Relaxed structures: Pm-3n Nb3Sn(100) on Pm-3n Nb3Ge(100)

1 cell of Nb3Sn(100) on 1 of Nb3Ge(100), with [010] along [010]; the film is strained by −3.0% and −3.0% in the plane and +2.4% along its normal. The learned potential PET-MAD placed the film on the substrate, for up to three pairs of terminations. DFT then relaxed up to 6 Å on each side of the interface, with the rest of the substrate held and the rest of the film rigid, and the same atoms of each slab alone.

The interface (5 Ge, 30 Nb and 5 Sn atoms), relaxed in r2SCAN+rVV10:
40
Lattice="5.1336 0 0 0 5.1336 0 0 0 38.4" pbc="T T F"
Nb 5.125 2.557 6.724
Ge 5.128 5.129 7.936
Nb 2.564 1.328 7.993
Nb 2.565 3.801 7.983
Nb 0.004 2.564 9.12
Nb 1.292 5.132 10.468
Nb 3.844 5.132 10.471
Ge 2.57 2.565 10.558
Nb 0.003 2.566 11.758
Ge 0 0 13.057
Nb 2.567 1.283 13.057
Nb 2.567 3.85 13.057
Nb 0.001 2.567 14.319
Nb 1.283 0 15.627
Nb 3.853 0 15.628
Ge 2.568 2.567 15.624
Nb 0.001 2.567 16.897
Ge 0.001 0 18.219
Nb 2.568 1.284 18.164
Nb 2.568 3.849 18.166
Nb 0.002 2.567 19.484
Nb 1.237 5.133 20.796
Nb 3.9 5.133 20.796
Sn 2.568 2.566 20.863
Nb 0.002 2.566 22.183
Sn 0.002 0 23.537
Nb 2.568 1.322 23.554
Nb 2.569 3.811 23.555
Nb 0.001 2.566 24.912
Nb 3.875 0.001 26.256
Sn 2.568 2.567 26.255
Nb 1.263 5.132 26.256
Nb 0.001 2.569 27.611
Sn 5.133 0.002 28.866
Nb 2.567 1.302 28.989
Nb 2.566 3.833 28.991
Nb 0 2.569 30.373
Nb 1.203 0 31.462
Nb 3.933 5.132 31.462
Sn 2.566 2.568 31.737

The slab of Pm-3n Nb3Ge(100) alone (5 Ge and 15 Nb atoms), relaxed in r2SCAN+rVV10:
20
Lattice="5.1336 0 0 0 5.1336 0 0 0 25.6" pbc="T T F"
Nb 5.125 2.557 7.139
Nb 2.564 1.328 8.409
Nb 2.565 3.801 8.399
Ge 5.128 5.129 8.352
Nb 0.004 2.564 9.535
Nb 1.292 5.132 10.884
Nb 3.844 5.132 10.887
Ge 2.57 2.565 10.974
Nb 0.003 2.566 12.174
Ge 0 0 13.473
Nb 2.567 1.283 13.473
Nb 2.567 3.85 13.473
Nb 0.001 2.567 14.769
Nb 1.28 0 16.023
Nb 3.854 0 16.022
Ge 2.567 2.567 15.974
Nb 0 2.567 17.488
Ge 0.001 0 18.501
Nb 2.568 1.345 18.467
Nb 2.567 3.789 18.465

The strained slab of Pm-3n Nb3Sn(100) alone (15 Nb and 5 Sn atoms), relaxed in r2SCAN+rVV10:
20
Lattice="5.1336 0 0 0 5.1336 0 0 0 25.6" pbc="T T F"
Nb 0 2.567 6.729
Sn 2.567 2.567 7.865
Nb 1.216 0 8.034
Nb 3.919 0 8.033
Nb 0.001 2.567 9.255
Nb 2.568 1.317 10.634
Nb 2.568 3.817 10.635
Sn 0.001 0.001 10.706
Nb 0.001 2.567 12.038
Nb 1.263 0 13.371
Nb 3.875 0.002 13.371
Sn 2.568 2.568 13.37
Nb 0.001 2.57 14.726
Sn 5.133 0.004 15.981
Nb 2.567 1.303 16.104
Nb 2.565 3.835 16.106
Nb 0 2.57 17.489
Nb 1.203 0.001 18.577
Nb 3.932 0 18.577
Sn 2.566 2.57 18.852

The interface (5 Ge, 30 Nb and 5 Sn atoms), relaxed in r2SCAN+rVV10:
40
Lattice="5.1336 0 0 0 5.1336 0 0 0 38.4" pbc="T T F"
Nb 3.904 0.002 6.839
Ge 2.569 2.573 6.824
Nb 1.235 5.131 6.836
Nb 0.003 2.568 7.817
Nb 2.567 1.281 9.254
Nb 2.567 3.854 9.256
Ge 0 5.132 9.321
Nb 5.133 2.565 10.506
Nb 1.283 0 11.811
Nb 3.85 0 11.811
Ge 2.567 2.567 11.811
Nb 0 2.567 13.072
Ge 0 0 14.378
Nb 2.567 1.288 14.38
Nb 2.566 3.847 14.38
Nb 5.133 2.567 15.662
Nb 1.28 0.001 16.92
Nb 3.852 0 16.92
Ge 2.566 2.567 16.969
Nb 5.133 2.568 18.231
Nb 2.565 3.801 19.55
Sn 5.132 0.001 19.616
Nb 2.566 1.335 19.55
Nb 5.132 2.568 20.954
Nb 1.237 0.002 22.308
Nb 3.893 0.001 22.308
Sn 2.565 2.568 22.296
Nb 5.132 2.568 23.652
Sn 5.132 0.001 25.018
Nb 2.567 1.308 25.017
Nb 2.563 3.829 25.017
Nb 5.131 2.567 26.372
Sn 2.564 2.569 27.66
Nb 1.26 0 27.752
Nb 3.872 0.001 27.751
Nb 5.131 2.566 29.131
Nb 2.567 1.365 30.343
Nb 2.568 3.766 30.348
Sn 0 5.132 30.551
Nb 5.133 2.565 31.646

The slab of Pm-3n Nb3Ge(100) alone (5 Ge and 15 Nb atoms), relaxed in r2SCAN+rVV10:
20
Lattice="5.1336 0 0 0 5.1336 0 0 0 25.6" pbc="T T F"
Ge 2.569 2.573 7.14
Nb 3.904 0.002 7.156
Nb 1.235 5.131 7.153
Nb 0.003 2.568 8.134
Nb 2.567 1.281 9.571
Nb 2.567 3.854 9.572
Ge 0 5.132 9.638
Nb 5.133 2.565 10.823
Nb 1.283 0 12.127
Nb 3.85 0 12.127
Ge 2.567 2.567 12.127
Nb 0 2.567 13.404
Ge 0 0.001 14.653
Nb 2.567 1.28 14.706
Nb 2.567 3.855 14.706
Nb 0 2.568 16.043
Nb 1.249 0.001 17.176
Nb 3.884 0.001 17.175
Ge 2.567 2.568 17.266
Nb 0.002 2.568 18.446

The strained slab of Pm-3n Nb3Sn(100) alone (15 Nb and 5 Sn atoms), relaxed in r2SCAN+rVV10:
20
Lattice="5.1336 0 0 0 5.1336 0 0 0 25.6" pbc="T T F"
Sn 5.13 0.004 6.693
Nb 2.562 1.343 7.007
Nb 2.563 3.799 7.01
Nb 5.129 2.571 8.086
Nb 1.253 0.005 9.491
Nb 3.872 0.004 9.491
Sn 2.563 2.571 9.605
Nb 5.13 2.57 10.88
Sn 5.13 0.003 12.225
Nb 2.565 1.31 12.224
Nb 2.561 3.832 12.225
Nb 5.129 2.569 13.579
Sn 2.562 2.571 14.867
Nb 1.258 0.002 14.959
Nb 3.869 0.004 14.959
Nb 5.129 2.569 16.338
Nb 2.565 1.368 17.55
Nb 2.566 3.768 17.556
Sn 5.131 0.001 17.758
Nb 5.13 2.567 18.853

The interface (5 Ge, 30 Nb and 5 Sn atoms), relaxed in r2SCAN+rVV10:
40
Lattice="5.1336 0 0 0 5.1336 0 0 0 38.4" pbc="T T F"
Nb 3.904 0.002 6.92
Ge 2.569 2.573 6.905
Nb 1.235 5.131 6.917
Nb 0.003 2.568 7.898
Nb 2.567 1.281 9.335
Nb 2.567 3.854 9.337
Ge 0 5.132 9.402
Nb 5.133 2.565 10.587
Nb 1.283 0 11.892
Nb 3.85 0 11.892
Ge 2.567 2.567 11.892
Nb 0.001 2.569 13.176
Nb 2.567 1.303 14.445
Nb 2.567 3.874 14.436
Ge 0.001 0.006 14.454
Nb 0.001 2.61 15.798
Ge 2.568 2.558 16.893
Nb 1.26 0.005 17.055
Nb 3.878 0.006 17.054
Nb 0.005 2.506 18.414
Nb 2.574 3.777 19.318
Nb 0.009 5.044 20.073
Sn 2.576 1.224 20.645
Nb 0.009 2.581 20.999
Nb 2.576 3.83 22.024
Nb 1.333 1.296 23.463
Nb 3.819 1.296 23.462
Sn 0.009 3.891 23.515
Nb 2.576 3.818 24.773
Sn 2.577 1.268 26.171
Nb 0.011 2.575 26.172
Nb 0.009 5.096 26.172
Nb 2.579 3.835 27.527
Sn 0.013 3.833 28.782
Nb 1.312 1.267 28.905
Nb 3.844 1.266 28.907
Nb 2.579 3.834 30.289
Nb 0.009 2.633 31.378
Nb 0.01 5.037 31.378
Sn 2.579 1.266 31.653
